Relaxed surfaces of SrZn11 (I41/amd)

Miller indices refer to the conventional cell with roughly a = 10.7 Å, c = 6.9 Å. A slab's termination, or an adsorbate's site, needn't be the most stable one. Unless it was free, the lattice is the bulk crystal's, which may come from another functional.

A (211) slab (6 Sr and 66 Zn atoms), relaxed in r2SCAN+rVV10 with the first 28 atoms held:
72
Lattice="8.184 0 0 3.9858 11.8732 0 0 0 27.4302" pbc="T T F"
Zn 6.838 2.308 11.635
Zn 11.226 9.157 11.568
Zn 2.718 0.382 11.712
Zn 2.457 4.776 11.995
Sr 8.131 9.444 12.602
Zn 10.796 11.509 12.638
Zn 5.036 10.516 12.663
Zn 5.149 7.921 13.003
Zn 0.7 1.139 13.085
Zn 4.792 1.139 13.085
Zn 2.693 7.075 13.085
Zn 8.42 6.23 13.167
Zn 2.773 2.641 13.533
Zn 8.534 3.635 13.508
Sr 5.438 4.707 13.569
Zn 11.112 9.375 14.175
Zn 6.865 1.895 14.459
Zn 6.731 11.843 14.536
Zn 2.343 4.994 14.603
Zn 6.818 7.361 14.905
Zn 9.51 11.313 14.912
Zn 5.385 9.474 15.019
Zn 9.444 7.635 15.127
Zn 3.952 11.588 15.133
Zn 4.442 2.081 15.435
Zn 4.039 7.106 15.502
Zn 8.103 5.18 15.579
Zn 7.842 9.574 15.863
Zn 6.131 4.402 7.958
Zn 9.567 7.645 8.187
Sr 2.806 4.61 8.622
Zn 7.952 5.861 8.778
Zn 5.457 6.722 8.812
Zn 7.974 3.15 9.071
Zn 3.491 8.274 9.119
Zn 5.539 2.239 9.158
Zn 7.442 8.334 9.246
Zn 3.098 1.344 9.309
Sr 4.053 11.76 9.514
Zn 9.582 9.742 9.609
Zn 7.192 10.75 9.631
Zn 5.672 4.581 10.48
Zn 5.459 8.995 10.562
Zn 5.201 0.197 10.652
Zn 9.552 7.006 10.81
Zn 1.421 2.547 10.927
Zn 4.097 6.542 11.034
Zn 8.163 4.667 11.144
Zn 4.047 2.81 11.244
Zn 6.771 6.81 11.269
Sr 1.371 2.359 16.437
Zn 6.428 3.413 16.518
Zn 3.99 4.399 16.479
Zn 3.956 0.067 16.841
Zn 6.535 0.856 16.861
Zn 6.132 5.907 16.914
Zn 10.1 6.014 17.045
Zn 5.504 10.917 17.173
Zn 8.108 7.471 17.496
Zn 5.696 8.377 17.468
Sr 10.792 9.439 17.577
Zn 4.069 6.539 18.243
Zn 4.219 2.332 18.32
Zn 8.131 4.727 18.352
Zn 7.655 9.921 18.497
Zn 8.178 0.372 18.814
Zn 2.717 4.401 18.813
Zn 5.386 4.509 18.946
Zn 2.595 0.45 19.029
Zn 6.782 2.446 18.983
Zn 5.325 0.073 19.093
Zn 1.125 2.586 19.49

A (103) slab (10 Sr and 110 Zn atoms), relaxed in r2SCAN+rVV10 with the first 39 atoms held:
120
Lattice="10.538 0 0 -5.269 16.1652 0 0 0 26.2371" pbc="T T F"
Zn -0.455 4.337 11.182
Zn 5.724 4.337 11.182
Sr 2.634 5.684 11.285
Zn 0.455 15.155 11.379
Zn 4.814 15.155 11.379
Zn 2.634 11.19 11.836
Zn -1.339 8.979 11.919
Zn 6.608 8.979 11.919
Zn 2.634 13.943 12.112
Zn 1.339 2.743 12.306
Zn 3.93 2.743 12.306
Zn 7.903 0.531 12.388
Zn 0.455 12.731 12.846
Zn 4.814 12.731 12.846
Sr 7.903 6.038 12.94
Zn 0.455 7.385 13.042
Zn 4.814 7.385 13.042
Zn 0 0.708 13.215
Zn 5.269 0.708 13.215
Zn 6.608 2.937 13.212
Zn 9.199 2.937 13.212
Zn 2.634 8.791 13.215
Zn -3.93 14.645 13.218
Zn -1.339 14.645 13.218
Zn 0.455 10.197 13.388
Zn 4.814 10.197 13.388
Sr -2.634 11.544 13.491
Zn 0.455 4.851 13.585
Zn 4.814 4.851 13.585
Zn 2.634 0.886 14.043
Zn 1.339 14.839 14.125
Zn 3.93 14.839 14.125
Zn 2.634 3.639 14.318
Zn -1.339 8.603 14.512
Zn 6.608 8.603 14.512
Zn 2.634 6.392 14.594
Zn 0.455 2.427 15.052
Zn 4.814 2.427 15.052
Sr 2.634 11.899 15.146
Zn 2.634 1.461 7.99
Zn -1.276 7.118 8.128
Zn 6.545 7.118 8.128
Zn 2.634 5.12 8.335
Sr 2.634 10.527 8.405
Zn 0.272 0.843 8.502
Zn 4.997 0.843 8.502
Zn 6.583 2.879 8.715
Zn 9.224 2.879 8.715
Zn 0.074 5.117 8.736
Zn 5.195 5.117 8.736
Zn 1.324 7.437 8.663
Zn 3.945 7.437 8.663
Zn -0.543 11.937 8.678
Zn 5.812 11.937 8.678
Zn -2.634 13.329 8.745
Zn -0.376 14.541 8.85
Zn 5.645 14.541 8.85
Sr 2.634 15.893 8.941
Zn -0.445 9.358 9.024
Zn 5.714 9.358 9.024
Zn 7.903 5.143 9.268
Zn 1.299 3.067 9.537
Zn 3.97 3.067 9.537
Zn -2.634 8.107 9.972
Zn -2.634 10.824 10.08
Zn 1.349 13.028 10.052
Zn 3.92 13.028 10.052
Sr 2.634 0.12 10.712
Zn -0.415 6.853 10.68
Zn 5.684 6.853 10.68
Zn 5.788 1.554 10.877
Zn 10.019 1.554 10.877
Zn 7.903 2.993 11.006
Zn 1.34 8.805 10.975
Zn 3.929 8.805 10.975
Zn -0.029 11.002 11.01
Zn 5.298 11.002 11.01
Zn -3.913 13.244 11.03
Zn -1.356 13.244 11.03
Zn -0.426 13.282 15.315
Zn 5.695 13.282 15.315
Zn -1.354 4.334 15.405
Zn 6.623 4.334 15.405
Zn -0.027 6.579 15.416
Zn 5.296 6.579 15.416
Zn 1.339 8.779 15.458
Zn 3.93 8.779 15.458
Zn -2.634 14.612 15.452
Zn -4.775 16.021 15.541
Zn -0.494 16.021 15.541
Zn -0.409 10.741 15.749
Zn 5.678 10.741 15.749
Sr 7.903 1.282 15.786
Zn 1.346 4.543 16.374
Zn 3.923 4.543 16.374
Zn 7.903 6.752 16.377
Zn -2.634 9.476 16.46
Zn 1.357 14.582 16.968
Zn 3.912 14.582 16.968
Zn -2.634 12.432 17.176
Zn -0.454 8.223 17.401
Zn 5.723 8.223 17.401
Sr 2.634 1.675 17.483
Zn -0.378 3.05 17.601
Zn 5.647 3.05 17.601
Zn 7.903 4.232 17.704
Zn -0.546 5.642 17.742
Zn 5.815 5.642 17.742
Zn 0.097 12.476 17.712
Zn 5.172 12.476 17.712
Zn -3.975 14.684 17.731
Zn -1.294 14.684 17.731
Zn 1.326 10.139 17.778
Zn 3.943 10.139 17.778
Zn 5.563 0.599 17.93
Zn 10.244 0.599 17.93
Sr 2.634 7.04 18.023
Zn 2.634 12.458 18.11
Zn -1.265 10.471 18.293
Zn 6.534 10.471 18.293

A (312) slab (10 Sr and 110 Zn atoms), relaxed in r2SCAN+rVV10 with the first 38 atoms held:
120
Lattice="8.184 0 0 2.5864 19.3393 0 0 0 27.1559" pbc="T T F"
Zn 6.435 3.455 11.536
Zn 9.51 11.493 11.524
Zn 2.667 13.989 11.571
Zn 4.011 4.434 11.71
Zn 3.952 11.718 11.796
Zn 7.842 9.598 12.108
Zn 6.329 16.996 12.332
Zn 1.993 5.817 12.449
Zn 6.085 5.817 12.449
Zn 8.427 13.976 12.565
Zn 4.328 2.035 12.79
Zn 2.62 19.255 13.102
Zn 8.158 7.199 13.188
Zn 3.905 16.984 13.326
Zn 2.659 0.14 13.374
Zn 5.735 8.178 13.362
Zn 5.621 10.789 13.548
Zn 6.785 1.964 13.636
Zn 8.131 4.381 13.636
Sr 2.639 9.216 13.636
Zn 8.078 11.633 13.636
Sr 5.332 14.051 13.636
Zn 8.025 18.886 13.636
Zn 2.351 12.478 13.725
Zn 2.726 3.787 13.899
Zn 4.066 6.283 13.946
Zn 2.237 15.089 13.91
Zn 7.997 16.067 14.084
Zn 5.352 4.012 14.17
Zn 1.057 1.892 14.483
Zn 7.728 9.291 14.707
Zn 5.979 17.45 14.823
Zn 10.071 17.45 14.823
Zn 1.643 6.27 14.94
Zn 8.314 13.669 15.164
Zn 4.019 11.549 15.476
Zn 3.96 18.833 15.563
Zn 5.305 9.278 15.701
Zn 4.537 1.907 7.756
Zn 1.016 1.859 8.084
Zn 3.36 10.008 8.056
Zn 9.628 17.222 8.25
Zn 2.829 3.465 8.4
Zn 5.369 15.282 8.41
Zn 8.006 15.381 8.53
Zn 8.529 4.234 8.613
Zn 6.736 13.169 8.649
Sr 5.465 5.276 8.702
Sr 8.222 10.084 8.736
Zn 8.477 6.724 8.794
Zn 2.708 7.683 8.785
Zn 3.939 17.281 8.819
Zn 2.782 0.276 8.902
Zn 6.861 2.262 9.034
Zn 5.171 8.552 8.954
Zn 2.675 14.935 8.955
Zn 8.131 19.262 8.971
Zn 5.237 11.222 9.138
Zn 2.719 12.145 9.276
Zn 10.714 19.304 9.282
Zn 6.51 17.317 9.472
Zn 2.376 5.414 9.903
Zn 8.88 13.474 9.946
Zn 4.454 2.379 10.235
Zn 4.701 13.525 10.172
Zn 6.808 7.615 10.627
Zn 2.902 9.703 10.571
Zn 6.794 14.925 10.849
Zn 8.108 5.341 10.988
Zn 1.246 7.837 10.977
Zn 4.353 15.879 11.04
Zn 4.21 18.469 11.145
Zn 4.032 7.234 11.19
Zn 6.815 12.087 11.244
Zn 6.698 19.317 11.216
Zn 6.568 0.834 11.308
Sr 1.362 2.391 11.276
Zn 5.378 9.663 11.269
Sr 9.402 16.919 11.271
Zn 7.142 0.461 15.754
Zn 6.667 11.749 15.792
Sr 4.05 1.527 15.942
Zn 6.961 3.075 15.918
Zn 1.205 3.991 16.002
Sr 6.739 6.353 15.985
Zn 9.347 11.172 16.04
Zn 2.597 13.6 16.019
Zn 3.766 4.799 16.091
Zn 3.959 16.039 16.104
Zn 8.05 17.9 16.25
Zn 3.618 7.355 16.27
Zn 6.733 15.437 16.297
Zn 1.166 8.306 16.435
Zn 5.085 13.567 16.706
Zn 9.353 15.645 16.665
Zn 3.272 9.718 17.117
Zn 0.853 1.671 17.208
Zn 7.263 9.758 17.328
Zn 5.622 17.895 17.41
Zn 5.329 3.812 18.037
Zn 1.374 5.837 17.964
Zn 5.248 11.112 18.004
Zn 6.62 1.599 18.107
Zn 2.647 3.535 18.163
Zn 7.935 3.873 18.225
Zn 2.738 12.027 18.163
Zn 5.29 8.246 18.314
Zn 2.8 14.713 18.346
Zn 3.978 5.881 18.486
Sr 7.942 13.174 18.545
Zn 5.274 15.595 18.491
Zn 7.696 16.543 18.494
Sr 2.538 18.007 18.521
Zn 2.822 0.923 18.574
Zn 9.407 10.063 18.622
Zn 7.673 19.057 18.581
Zn 8.085 7.843 18.736
Zn 2.564 7.92 18.824
Zn 6.498 5.924 19.027
Zn 4.622 13.265 19.214

A (210) slab (10 Sr and 110 Zn atoms), relaxed in r2SCAN+rVV10 with the first 36 atoms held:
120
Lattice="6.7683 0 0 0 23.5637 0 0 0 26.99" pbc="T T F"
Zn 6.305 4.897 11.407
Zn 4.613 6.897 11.419
Zn 3.848 16.679 11.407
Zn 5.54 18.678 11.419
Zn 1.229 0.986 11.457
Zn 2.156 12.768 11.457
Zn 3.848 4.49 12.221
Zn 6.305 16.272 12.221
Zn 3.384 0 12.413
Zn 0 11.782 12.413
Zn 0.464 7.292 12.605
Zn 2.921 19.074 12.605
Zn 1.229 4.885 13.407
Zn 2.921 6.885 13.418
Zn 4.613 10.795 13.368
Zn 2.156 16.667 13.407
Zn 0.464 18.667 13.418
Zn 5.54 22.577 13.368
Zn 2.538 2.356 13.591
Sr 5.922 2.356 13.591
Zn 5.076 8.247 13.591
Zn 0.846 14.138 13.591
Sr 4.23 14.138 13.591
Zn 5.076 20.029 13.591
Zn 5.54 5.699 13.814
Zn 0.464 9.61 13.763
Zn 2.156 11.609 13.775
Zn 4.613 17.481 13.814
Zn 2.921 21.392 13.763
Zn 1.229 23.391 13.775
Zn 2.921 9.203 14.577
Zn 0.464 20.985 14.577
Zn 3.384 4.713 14.769
Zn 0 16.495 14.769
Zn 3.848 0.223 14.961
Zn 6.305 12.005 14.961
Zn 6.752 2.749 7.942
Zn 3.401 14.531 7.942
Zn 2.695 9.736 8.224
Zn 0.689 21.518 8.224
Zn 4.684 1.429 8.615
Zn 5.468 13.21 8.615
Zn 2.13 7.282 8.736
Zn 1.254 19.063 8.736
Sr 4.275 4.774 8.752
Zn 0.249 9.161 8.758
Zn 4.997 10.643 8.815
Sr 5.877 16.556 8.752
Zn 3.135 20.943 8.758
Zn 5.156 22.425 8.815
Zn 0.402 0.376 8.929
Zn 2.982 12.158 8.929
Zn 2.205 2.234 8.96
Zn 0.971 4.781 8.951
Zn 4.608 8.131 9.02
Zn 1.18 14.016 8.96
Zn 2.413 16.563 8.951
Zn 5.545 19.912 9.02
Zn 0.489 11.58 9.597
Zn 2.895 23.362 9.597
Zn 6.695 6.994 9.962
Zn 3.458 18.776 9.962
Zn 6.234 2.586 10.444
Zn 3.919 14.368 10.444
Zn 3.791 2.14 11.047
Zn 2.149 6.082 11.019
Zn 6.361 13.922 11.047
Zn 1.235 17.864 11.019
Zn 5.532 0.168 11.057
Zn 4.62 11.95 11.057
Zn 1.689 3.523 11.256
Sr 2.49 9.453 11.295
Zn 5.857 9.458 11.294
Zn 1.695 15.304 11.256
Sr 0.894 21.235 11.295
Zn 4.296 21.24 11.294
Zn 1.671 1.258 15.81
Zn 1.277 3.784 15.839
Zn 5.547 9.586 15.806
Zn 3.876 11.642 15.799
Zn 1.714 13.04 15.81
Zn 2.107 15.566 15.839
Zn 4.606 21.368 15.806
Zn 6.276 23.424 15.799
Sr 0.906 7.052 15.897
Zn 4.329 7.088 15.907
Sr 2.478 18.834 15.897
Zn 5.823 18.869 15.907
Zn 3.859 2.529 16.074
Zn 5.538 4.554 16.089
Zn 1.223 10.416 16.101
Zn 6.293 14.311 16.074
Zn 4.615 16.336 16.089
Zn 2.162 22.198 16.101
Zn 6.358 2.114 17.113
Zn 3.795 13.896 17.113
Zn 3.43 9.572 17.244
Zn 6.723 21.354 17.244
Zn 1.107 0.036 18.077
Zn 2.277 11.818 18.077
Zn 2.078 2.473 18.158
Zn 5.507 8.392 18.17
Zn 1.306 14.255 18.158
Zn 4.645 20.174 18.17
Zn 0.196 4.321 18.294
Zn 5.017 5.914 18.313
Zn 3.188 16.103 18.294
Zn 5.135 17.696 18.313
Zn 4.525 3.393 18.377
Zn 2.597 5.002 18.422
Zn 1.187 9.267 18.411
Sr 5.837 11.763 18.413
Zn 5.627 15.174 18.377
Zn 0.787 16.784 18.422
Zn 2.197 21.049 18.411
Sr 4.315 23.545 18.413
Zn 3.064 7.462 18.477
Zn 0.32 19.244 18.477
Zn 0.594 6.774 18.97
Zn 2.79 18.556 18.97

A (321) slab (8 Sr and 88 Zn atoms), relaxed in r2SCAN+rVV10 with the first 38 atoms held:
96
Lattice="8.184 0 0 1.187 17.1138 0 0 0 26.2293" pbc="T T F"
Zn 2.928 8.505 11.197
Zn 8.427 13.251 11.389
Zn 1.326 10.559 11.476
Zn 3.952 10.877 11.629
Sr 5.438 3.82 11.66
Zn 0.35 2.763 11.843
Zn 7.997 15.784 11.899
Zn 0.7 0.235 11.996
Zn 4.792 0.235 11.996
Zn 5.385 8.792 11.996
Zn 2.773 1.8 12.092
Zn 2.237 14.822 12.149
Sr 5.332 13.764 12.331
Zn 6.818 6.708 12.363
Zn 1.26 7.025 12.516
Zn 2.343 4.334 12.603
Zn 7.842 9.079 12.795
Zn 4.039 6.594 13.002
Zn 2.351 12.371 13.066
Zn 6.865 1.283 13.163
Zn 8.078 11.566 13.338
Zn 8.103 4.736 13.512
Zn 5.621 10.761 13.609
Zn 3.933 16.538 13.673
Zn 8.314 14.053 13.88
Zn 4.442 1.685 14.072
Zn 6.712 16.107 14.159
Sr 2.639 9.368 14.344
Zn 1.154 16.425 14.312
Zn 5.735 8.31 14.526
Zn 4.011 4.218 14.583
Zn 1.993 5.783 14.679
Zn 6.085 5.783 14.679
Zn 2.586 14.34 14.679
Zn 6.435 3.256 14.832
Zn 8.158 7.348 14.776
Sr 1.346 2.198 15.015
Zn 4.019 12.255 15.046
Zn 7.721 1.303 7.941
Zn 5.502 0.394 8.016
Zn 6.667 10.973 8.446
Zn 4.273 16.697 8.375
Zn 5.796 2.958 8.495
Zn 1.478 5.535 8.568
Zn 3.055 7.593 8.704
Zn 4.185 5.021 8.775
Sr 1.232 15.302 8.814
Zn 6.767 5.301 8.947
Zn 8.265 3.337 9.228
Zn 2.583 10.219 9.205
Zn 8.799 11.785 9.226
Zn 4.347 14.343 9.168
Zn 4.964 9.35 9.341
Zn 4.562 11.891 9.289
Zn 6.738 13.325 9.366
Sr 8.131 8.271 9.543
Zn 1.438 1.162 9.569
Zn 4.074 1.532 9.767
Zn 6.354 15.812 9.879
Zn 2.492 3.517 10.028
Zn 5.223 6.941 10.198
Zn 6.806 1.001 10.468
Zn 2.616 12.837 10.456
Zn 2.838 5.983 10.784
Zn 3.904 16.314 10.904
Zn 8.434 5.221 10.954
Zn 6.731 11.011 11.152
Zn 6.669 12.582 15.225
Zn 7.732 9.88 15.355
Zn 1.235 12.099 15.524
Zn 5.033 14.642 15.472
Zn 6.532 0.828 15.722
Zn 3.961 0.057 15.904
Zn 4.063 6.728 15.995
Zn 5.346 10.308 16.226
Zn 8.149 5.027 16.545
Zn 2.731 16.209 16.471
Zn 4.272 2.564 16.783
Zn 1.586 7.185 16.831
Zn 2.721 4.657 16.893
Zn 5.43 4.82 16.981
Sr 8.02 14.866 17.163
Zn 3.533 8.774 17.311
Zn 2.99 13.784 17.337
Zn 6.814 2.825 17.44
Zn 1.185 9.725 17.398
Zn 3.364 11.241 17.354
Zn 7.323 11.318 17.497
Zn 5.375 12.925 17.479
Zn 8.168 0.735 17.762
Sr 6.692 7.792 17.766
Zn 2.632 0.898 17.952
Zn 1.128 3.021 17.952
Zn 4.903 15.543 17.965
Zn 5.364 0.539 18.097
Zn 1.282 12.136 18.23

A (211) slab (6 Sr and 66 Zn atoms), relaxed in r2SCAN+rVV10 with the first 28 atoms held:
72
Lattice="8.184 0 0 3.9858 11.8732 0 0 0 27.4302" pbc="T T F"
Zn 6.838 2.308 11.635
Zn 11.226 9.157 11.568
Zn 2.718 0.382 11.712
Zn 2.457 4.776 11.995
Sr 8.131 9.444 12.602
Zn 10.796 11.509 12.638
Zn 5.036 10.516 12.663
Zn 5.149 7.921 13.003
Zn 0.7 1.139 13.085
Zn 4.792 1.139 13.085
Zn 2.693 7.075 13.085
Zn 8.42 6.23 13.167
Zn 2.773 2.641 13.533
Zn 8.534 3.635 13.508
Sr 5.438 4.707 13.569
Zn 11.112 9.375 14.175
Zn 6.865 1.895 14.459
Zn 6.731 11.843 14.536
Zn 2.343 4.994 14.603
Zn 6.818 7.361 14.905
Zn 9.51 11.313 14.912
Zn 5.385 9.474 15.019
Zn 9.444 7.635 15.127
Zn 3.952 11.588 15.133
Zn 4.442 2.081 15.435
Zn 4.039 7.106 15.502
Zn 8.103 5.18 15.579
Zn 7.842 9.574 15.863
Zn 6.17 4.458 7.966
Sr 2.821 4.6 8.634
Zn 5.469 6.789 8.803
Zn 7.969 5.858 8.886
Zn 7.994 3.155 9.054
Zn 3.372 8.228 9.112
Zn 5.562 2.261 9.156
Zn 3.12 1.318 9.319
Zn 7.611 8.268 9.355
Sr 4.066 11.738 9.488
Zn 9.634 9.709 9.605
Zn 7.234 10.712 9.616
Zn 5.672 4.569 10.477
Zn 5.484 8.97 10.521
Zn 5.218 0.197 10.645
Zn 9.593 7.047 10.629
Zn 1.422 2.538 10.925
Zn 4.081 6.535 11.018
Zn 8.155 4.647 11.174
Zn 4.054 2.812 11.254
Zn 6.736 6.779 11.304
Sr 1.369 2.37 16.46
Zn 6.421 3.424 16.526
Zn 3.987 4.413 16.487
Zn 4.032 0.076 16.908
Zn 6.603 0.875 16.863
Zn 6.117 5.925 16.912
Zn 5.609 11.06 16.943
Zn 10.112 6.025 17.037
Zn 8.112 7.47 17.495
Zn 5.697 8.385 17.52
Sr 10.787 9.466 17.524
Zn 8.132 4.727 18.34
Zn 4.069 6.581 18.305
Zn 4.192 2.333 18.389
Zn 7.688 9.92 18.538
Zn 2.698 4.417 18.809
Zn 5.384 4.511 18.924
Zn 6.798 2.45 18.972
Zn 5.402 0.115 19.113
Zn 8.077 0.281 19.103
Zn 2.602 0.428 19.097
Zn 5.244 10.114 19.318
Zn 1.125 2.552 19.492

A (411) slab (10 Sr and 110 Zn atoms), relaxed in r2SCAN+rVV10 with the first 44 atoms held:
120
Lattice="12.5244 0 0 1.0532 12.5495 0 0 0 27.1526" pbc="T T F"
Sr 9.85 0.646 11.63
Zn 9.138 3.843 11.579
Zn 12.625 8.039 11.614
Zn 6.533 10.136 11.618
Zn 11.297 5.781 11.656
Zn 6.262 0 11.929
Zn 7.044 2.413 12.24
Zn 0.953 4.51 12.244
Zn 2.281 6.768 12.202
Sr 3.727 11.903 12.228
Zn 4.44 8.706 12.279
Zn 5.035 6.163 12.482
Zn 0.281 1.705 12.568
Zn 10.201 7.998 12.607
Zn 9.075 10.611 12.826
Zn 4.96 3.69 13.125
Zn 11.222 3.69 13.125
Zn 7.215 4.892 13.07
Zn 11.749 9.965 13.125
Zn 2.705 2.489 13.179
Zn 1.898 9.319 13.424
Zn 13.296 11.932 13.642
Zn 9.639 5.676 13.681
Zn 4.885 1.218 13.767
Zn 7.639 0.612 14.047
Zn 8.967 2.871 14.005
Zn 2.876 4.968 14.009
Sr 7.246 8.027 14.021
Zn 6.533 11.224 13.97
Zn 3.658 7.381 14.32
Zn 11.147 1.6 14.593
Sr 12.594 6.735 14.619
Zn 4.44 9.794 14.631
Zn 10.873 11.891 14.635
Zn 0.782 3.538 14.671
Zn 1.377 0.995 14.873
Zn 6.543 2.83 14.998
Zn 10.201 9.086 14.959
Zn 5.417 5.443 15.217
Zn 8.091 4.797 15.516
Zn 2.355 11.071 15.516
Zn 8.618 11.071 15.516
Zn 4.611 12.273 15.461
Zn 12.625 9.87 15.57
Zn 11.172 3.703 8.008
Zn 3.893 5.808 7.983
Zn 7.612 12.139 8.059
Zn 0.855 2.546 8.323
Zn 5.65 7.621 8.337
Zn 2.81 8.329 8.331
Zn 11.151 1.295 8.367
Zn 8.987 0.165 8.478
Zn 4.971 1.597 8.481
Zn 3.259 3.408 8.59
Zn 8.146 7.242 8.83
Zn 7.046 9.69 8.839
Zn 12.257 11.442 8.91
Zn 2.689 0.713 9.095
Sr 0.899 5.793 9.119
Zn 12.929 9.035 9.096
Zn 9.162 2.757 9.175
Zn 2.396 10.921 9.156
Zn 9.827 5.262 9.347
Sr 6.363 4.511 9.621
Zn 4.619 9.64 9.679
Zn 10.711 7.599 9.758
Zn 5.775 11.9 9.766
Zn 7.113 1.394 9.853
Zn 0.347 0.578 10.102
Zn 8.729 11.264 10.152
Zn 4.016 6.919 10.274
Zn 11.681 3.235 10.611
Zn 10.908 10.008 10.595
Zn 1.856 2.59 10.732
Zn 8.628 8.86 10.833
Zn 6.391 7.638 10.881
Zn 2.38 8.926 10.86
Zn 4.511 1.974 11.066
Zn 3.388 4.541 11.143
Zn 13.288 10.86 11.292
Zn 8.565 6.347 11.369
Zn 10.789 4.162 15.742
Zn 9.603 6.792 16.035
Zn 5.956 0.49 16.086
Zn 2.273 8.615 16.143
Zn 2.874 6.043 16.334
Sr 3.578 2.876 16.372
Zn 5.002 7.984 16.491
Zn 6.316 10.294 16.459
Zn 12.805 12.334 16.476
Zn 12.527 2.184 16.664
Zn 7.161 6.716 16.966
Zn 8.485 9.013 16.981
Zn 10.694 10.854 17.019
Sr 8.947 1.579 17.054
Zn 0.753 4.612 17.111
Zn 6.666 3.823 17.408
Zn 11.233 8.382 17.395
Zn 3.874 10.213 17.534
Zn 1.729 0.231 17.685
Zn 11.259 5.941 17.848
Zn 0.943 7.074 17.893
Zn 9.094 4.707 18.012
Zn 4.941 5.923 18.032
Zn 5.396 12.133 18.049
Zn 8.125 11.611 18.211
Zn 5.945 1.496 18.483
Zn 11.26 3.481 18.521
Zn 3.238 7.805 18.462
Zn 1.256 2.704 18.844
Zn 2.692 5.009 18.754
Zn 9.101 7.213 18.789
Zn 11.67 0.966 18.858
Sr 0.925 10.189 18.928
Zn 3.48 1.662 19.23
Zn 9.694 9.686 19.186
Zn 5.002 3.775 19.326
Zn 7.098 5.536 19.339
Sr 6.312 8.896 19.429
Zn 10.769 11.909 19.366

A (310) slab (8 Sr and 88 Zn atoms), relaxed in r2SCAN+rVV10 with the first 39 atoms held:
96
Lattice="6.7683 0 0 3.3842 16.662 0 0 0 29.571" pbc="T T F"
Zn 5.54 9.156 12.118
Zn 7.997 10.019 12.406
Zn 7.232 5.292 12.72
Zn 5.076 6.665 12.699
Zn 2.921 8.038 12.677
Zn 3.384 14.996 12.699
Zn 2.156 3.311 12.992
Zn 4.613 4.174 13.279
Zn 0.846 0.833 13.532
Sr 4.23 0.833 13.532
Zn 7.232 7.75 13.54
Zn 3.848 10.578 13.523
Zn 7.997 14.154 13.784
Zn 5.54 15.018 14.072
Zn 3.848 13.037 14.343
Zn 6.768 3.332 14.365
Zn 6.305 10.29 14.387
Zn 8.46 11.663 14.365
Zn 4.613 8.309 14.658
Zn 2.156 9.172 14.946
Sr 2.538 5.832 15.198
Zn 5.922 5.832 15.198
Zn 6.305 12.749 15.206
Zn 9.689 15.577 15.19
Zn 2.156 2.491 15.45
Zn 4.613 3.354 15.738
Zn 1.692 0 16.031
Zn 6.305 1.373 16.009
Zn 6.768 8.331 16.031
Zn 7.232 15.289 16.053
Zn 8.924 13.308 16.324
Zn 4.613 14.171 16.612
Zn 3.848 1.085 16.872
Zn 7.232 3.913 16.856
Sr 4.23 10.83 16.864
Zn 7.614 10.83 16.864
Zn 4.613 7.49 17.116
Zn 2.156 8.353 17.404
Zn 7.232 6.372 17.675
Zn 3.412 0.541 7.903
Sr 5.992 2.596 8.45
Zn 2.662 2.753 8.688
Zn 8.851 15.914 8.739
Zn 6.075 12.389 8.823
Zn 1.193 0.058 8.937
Zn 6.397 14.905 9.122
Zn 3.422 5.14 9.337
Zn 8.38 13.362 9.292
Zn 3.631 11.865 9.45
Zn 5.524 10.022 9.7
Zn 7.997 10.893 9.837
Zn 3.879 14.39 9.9
Sr 7.663 7.523 10.046
Zn 4.284 7.43 10.268
Zn 3.956 0.669 10.401
Zn 1.262 4.243 10.365
Zn 5.579 5.067 10.652
Zn 3.31 9.847 10.907
Zn 6.391 0.282 11.049
Zn 1.721 1.711 10.997
Zn 3.882 3.129 11.03
Zn 8.001 14.994 11.319
Zn 5.493 15.834 11.501
Zn 6.335 2.778 11.85
Zn 2.898 5.601 11.873
Sr 5.869 12.538 11.907
Zn 9.221 12.534 11.89
Zn 5.065 5.036 17.559
Zn 2.898 3.679 17.745
Zn 6.777 13.334 17.763
Zn 1.223 1.644 18.029
Zn 5.549 2.488 18.213
Zn 5.822 15.839 18.522
Sr 9.238 15.79 18.509
Zn 6.253 8.866 18.651
Zn 3.058 6.111 18.77
Zn 8.943 12.529 18.754
Zn 4.621 13.371 19.027
Zn 8.499 10.002 19.372
Zn 6.283 11.278 19.351
Zn 3.341 1.83 19.451
Zn 3.799 8.578 19.5
Zn 5.523 6.57 19.73
Zn 8.034 7.506 19.858
Zn 4.521 4.174 19.979
Sr 0.966 4.174 20.336
Zn 3.816 11.091 20.34
Zn 1.231 0.845 20.531
Zn 5.568 1.759 20.695
Zn 3.679 0.016 21.072
Zn 8.058 11.864 21.107
Zn 5.115 15.098 21.052
Zn 3.189 13.489 21.231
Zn 5.619 12.61 21.408
Zn 7.544 14.287 21.476
Zn 9.542 16.041 21.6
